Relaxed surfaces of Be2Al3Mn2Rh5Se16 (P2/m)

Miller indices refer to the conventional cell with roughly a = 7.4 Å, b = 7.4 Å, c = 10.5 Å, beta = 90.3°. A slab's termination, or an adsorbate's site, needn't be the most stable one. Unless it was free, the lattice is the bulk crystal's, which may come from another functional.

A (001) slab (6 Al, 4 Be, 4 Mn, 10 Rh and 32 Se atoms, net moment 1.1 μB), relaxed in r2SCAN with the first 28 atoms held:
56
Lattice="7.2685 0 0 0 14.8043 0 0 0 23.6845" pbc="T T F"
Se 0.132 0 10.04
Rh 1.801 1.872 10.002
Se 0.045 3.701 9.998
Se 3.54 3.701 9.988
Rh 1.801 5.53 10.002
Se 0.132 7.402 10.04
Rh 1.801 9.275 10.002
Se 0.045 11.103 9.998
Se 3.54 11.103 9.988
Rh 1.801 12.932 10.002
Se 3.455 0 10.07
Se 3.455 7.402 10.07
Be 5.399 3.701 11.351
Be 5.399 11.103 11.351
Al 0 0 12.544
Rh 3.634 0 12.544
Se 1.834 1.753 12.47
Se 1.834 5.649 12.47
Al 0 7.402 12.544
Rh 3.634 7.402 12.544
Se 1.834 9.155 12.47
Se 1.834 13.051 12.47
Se 5.434 1.753 12.618
Se 5.434 5.649 12.618
Se 5.434 9.155 12.618
Se 5.434 13.051 12.618
Be 1.869 3.701 13.737
Be 1.869 11.103 13.737
Se 5.427 1.938 7.029
Se 5.428 5.468 7.026
Se 5.427 9.34 7.03
Se 5.428 12.87 7.027
Se 1.801 2.01 7.488
Mn 3.635 3.705 7.476
Mn 7.226 3.703 7.487
Se 1.799 5.389 7.466
Se 1.801 9.414 7.485
Mn 3.635 11.106 7.476
Mn 7.227 11.105 7.487
Se 1.799 12.791 7.467
Al 5.436 0.001 8.46
Al 5.436 7.402 8.461
Rh 5.432 1.892 14.991
Rh 5.424 5.363 15
Rh 5.434 9.288 14.991
Rh 5.43 12.755 15.001
Se 3.726 0.112 15.095
Al 1.649 1.47 15.098
Se 3.703 3.643 15.125
Se 7.031 7.367 15.131
Se 3.736 7.502 15.094
Al 1.662 8.879 15.103
Se 3.697 11.037 15.131
Se 7.023 14.768 15.135
Se 0.152 3.51 15.215
Se 0.144 10.915 15.212

A (001) slab (6 Al, 4 Be, 4 Mn, 10 Rh and 32 Se atoms, net moment 0.1 μB), relaxed in r2SCAN with the first 26 atoms held:
56
Lattice="7.2685 0 0 0 14.8043 0 0 0 24.7999" pbc="T T F"
Rh 1.801 1.872 11.117
Se 0.045 3.701 11.113
Se 3.54 3.701 11.103
Rh 1.801 5.53 11.117
Rh 1.801 9.275 11.117
Se 0.045 11.103 11.113
Se 3.54 11.103 11.103
Rh 1.801 12.932 11.117
Se 0.132 0 11.156
Se 3.455 0 11.186
Se 0.132 7.402 11.156
Se 3.455 7.402 11.186
Be 5.399 3.701 12.467
Be 5.399 11.103 12.467
Se 1.834 1.753 13.586
Se 1.834 5.649 13.586
Se 1.834 9.155 13.586
Se 1.834 13.051 13.586
Al 0 0 13.66
Rh 3.634 0 13.66
Se 5.434 1.753 13.733
Se 5.434 5.649 13.733
Al 0 7.402 13.66
Rh 3.634 7.402 13.66
Se 5.434 9.155 13.733
Se 5.434 13.051 13.733
Se 5.308 1.853 8.01
Se 4.909 5.95 8.05
Se 5.361 12.992 8.039
Se 5.556 9.442 8.076
Se 1.389 5.263 8.462
Se 1.925 1.626 8.562
Mn 3.509 3.59 8.592
Al 2.852 7.017 8.603
Se 1.974 9.247 8.555
Mn 3.739 11.134 8.586
Mn 7.152 11.312 8.618
Se 1.873 12.774 8.574
Mn 0.007 3.086 8.71
Al 5.38 0.018 9.562
Al 5.543 7.641 9.615
Be 1.854 3.671 14.892
Be 1.864 11.245 14.86
Rh 5.434 1.843 16.077
Rh 5.447 5.416 16.083
Rh 5.444 9.322 16.117
Rh 5.41 12.904 16.112
Se 3.834 14.754 16.139
Se 3.729 3.684 16.226
Se 7.156 3.668 16.162
Se 3.766 7.519 16.184
Se 7.121 7.488 16.232
Al 1.78 9.082 16.244
Se 7.013 14.733 16.17
Se 0.109 10.973 16.315
Se 3.554 10.967 16.358

A (011) slab (6 Al, 4 Be, 4 Mn, 10 Rh and 32 Se atoms), relaxed in r2SCAN:
56
Lattice="7.2685 0 0 0.0528 12.8141 0 0 0 26.4724" pbc="T T F"
Se 5.048 3.229 8.002
Rh 5.661 1.001 8.431
Se 0.312 6.359 8.646
Be 2.055 11.327 8.576
Se 2.067 9.263 8.711
Se 1.737 3.255 8.834
Se 5.58 9.505 8.914
Se 0.32 12.518 8.867
Se 3.741 12.594 8.902
Se 3.774 6.276 9.042
Al 5.817 5.014 9.443
Mn 3.691 2.209 10.014
Al 0.164 8.388 10.093
Mn 0.117 1.978 10.229
Rh 5.622 11.623 10.229
Rh 1.899 5.285 10.304
Rh 3.814 8.407 10.302
Se 7.066 4.316 11.535
Se 5.491 0.999 11.572
Se 1.933 7.402 11.614
Se 3.96 10.472 11.656
Se 7.289 10.477 11.708
Se 1.98 1.222 11.754
Se 3.594 4.243 11.783
Se 5.589 7.56 11.802
Al 1.927 11.754 12.516
Be 5.34 5.466 12.625
Rh 1.855 3.227 13.21
Rh 5.526 9.569 13.267
Be 2.039 7.331 13.85
Al 5.455 1.042 13.963
Se 1.791 5.238 14.674
Se 3.785 8.553 14.692
Se 5.403 11.574 14.726
Se 0.093 2.32 14.77
Se 3.421 2.325 14.821
Se 5.447 5.395 14.86
Se 0.314 8.482 14.939
Se 1.89 11.799 14.908
Rh 1.76 1.176 16.249
Rh 3.567 4.391 16.173
Rh 5.48 7.513 16.17
Mn 7.264 10.819 16.255
Al 7.217 4.411 16.382
Mn 3.69 10.593 16.458
Al 1.563 7.783 17.029
Se 3.606 6.522 17.433
Se 3.643 0.207 17.578
Se 7.064 0.281 17.613
Se 1.802 3.295 17.563
Se 5.638 9.541 17.642
Se 5.315 3.537 17.765
Se 7.068 6.44 17.83
Be 5.329 1.473 17.901
Rh 1.723 11.797 18.046
Se 2.333 9.568 18.47
